Relaxed structures: Fm-3m Pd(111) on Pnma SnSe(100)

6 cells of Pd(111) on 2 of SnSe(100), with [1-21] along [001]; the film is strained by −0.5% and −3.5% in the plane and +2.2% along its normal. The learned potential PET-MAD placed the film on the substrate, for up to three pairs of terminations. DFT then relaxed up to 6 Å on each side of the interface, with the rest of the substrate held and the rest of the film rigid, and the same atoms of each slab alone.

The interface (Pd36Se16Sn16), relaxed in r2SCAN+rVV10:
68
Lattice="0 4.6081 0 -8.2244 0 0 0 0 48" pbc="T T F"
Sn -5.156 4.126 7.067
Sn -1.044 4.126 7.067
Se -7.212 2.27 7.372
Se -3.1 2.27 7.372
Se -5.158 4.575 9.769
Se -1.046 4.575 9.769
Sn -7.215 1.81 10.072
Sn -3.103 1.81 10.072
Sn -5.14 2.869 12.831
Sn -1.028 2.869 12.831
Se -7.196 0.089 13.167
Se -3.084 0.089 13.167
Se -5.14 2.393 15.556
Se -1.028 2.393 15.556
Sn -7.196 0.565 15.892
Sn -3.084 0.565 15.892
Sn -5.14 4.043 18.574
Sn -1.028 4.043 18.574
Se -7.196 2.216 18.91
Se -3.084 2.216 18.91
Se -5.14 4.519 21.299
Se -1.028 4.519 21.299
Sn -7.196 1.739 21.634
Sn -3.084 1.739 21.634
Sn -5.154 2.922 24.201
Sn -1.002 2.922 24.2
Se -7.191 0.097 24.652
Se -3.078 0.087 24.666
Se -5.115 2.413 26.941
Se -1.041 2.414 26.941
Sn -3.077 0.591 27.343
Sn -7.19 0.632 27.487
Pd -4.465 3.712 29.092
Pd -1.689 3.712 29.094
Pd -7.189 3.705 29.603
Pd -5.791 1.431 29.667
Pd -0.362 1.431 29.667
Pd -3.077 1.464 29.752
Pd -3.076 4.385 31.785
Pd -7.188 2.136 31.916
Pd -4.454 2.149 31.926
Pd -1.698 2.149 31.926
Pd -5.79 4.436 31.864
Pd -0.362 4.436 31.864
Pd -7.188 0.548 34.163
Pd -4.441 0.549 34.156
Pd -1.711 0.549 34.157
Pd -5.818 2.858 34.173
Pd -3.076 2.868 34.17
Pd -0.333 2.858 34.173
Pd -5.817 1.306 36.448
Pd -3.075 1.306 36.448
Pd -0.334 1.306 36.448
Pd -7.188 3.61 36.448
Pd -4.446 3.61 36.448
Pd -1.705 3.61 36.448
Pd -7.187 2.065 38.722
Pd -4.445 2.065 38.722
Pd -1.704 2.065 38.722
Pd -5.816 4.369 38.722
Pd -3.075 4.369 38.722
Pd -0.333 4.369 38.722
Pd -7.185 0.516 41.025
Pd -4.444 0.516 41.025
Pd -1.702 0.516 41.025
Pd -5.814 2.82 41.025
Pd -3.073 2.82 41.025
Pd -0.332 2.82 41.025

The strained slab of Fm-3m Pd(111) alone (Pd36), relaxed in r2SCAN+rVV10:
36
Lattice="0 4.6081 0 -8.2244 0 0 0 0 25.6" pbc="T T F"
Pd -5.806 1.487 7.091
Pd -3.064 1.487 7.094
Pd -0.322 1.487 7.091
Pd -7.176 3.791 7.089
Pd -4.436 3.791 7.092
Pd -1.693 3.791 7.091
Pd -7.181 2.192 9.393
Pd -4.44 2.191 9.394
Pd -1.698 2.191 9.394
Pd -5.811 4.495 9.393
Pd -3.069 4.495 9.393
Pd -0.327 4.495 9.392
Pd -7.183 0.594 11.664
Pd -4.441 0.594 11.664
Pd -1.7 0.594 11.664
Pd -5.812 2.898 11.664
Pd -3.07 2.898 11.664
Pd -0.329 2.898 11.664
Pd -5.811 1.317 13.934
Pd -3.069 1.317 13.934
Pd -0.328 1.317 13.934
Pd -7.182 3.621 13.934
Pd -4.44 3.621 13.934
Pd -1.699 3.621 13.934
Pd -7.181 2.076 16.209
Pd -4.439 2.076 16.209
Pd -1.698 2.076 16.209
Pd -5.81 4.38 16.209
Pd -3.069 4.38 16.209
Pd -0.327 4.38 16.209
Pd -7.179 0.527 18.511
Pd -4.438 0.527 18.511
Pd -1.696 0.527 18.511
Pd -5.808 2.831 18.511
Pd -3.067 2.831 18.511
Pd -0.326 2.831 18.511
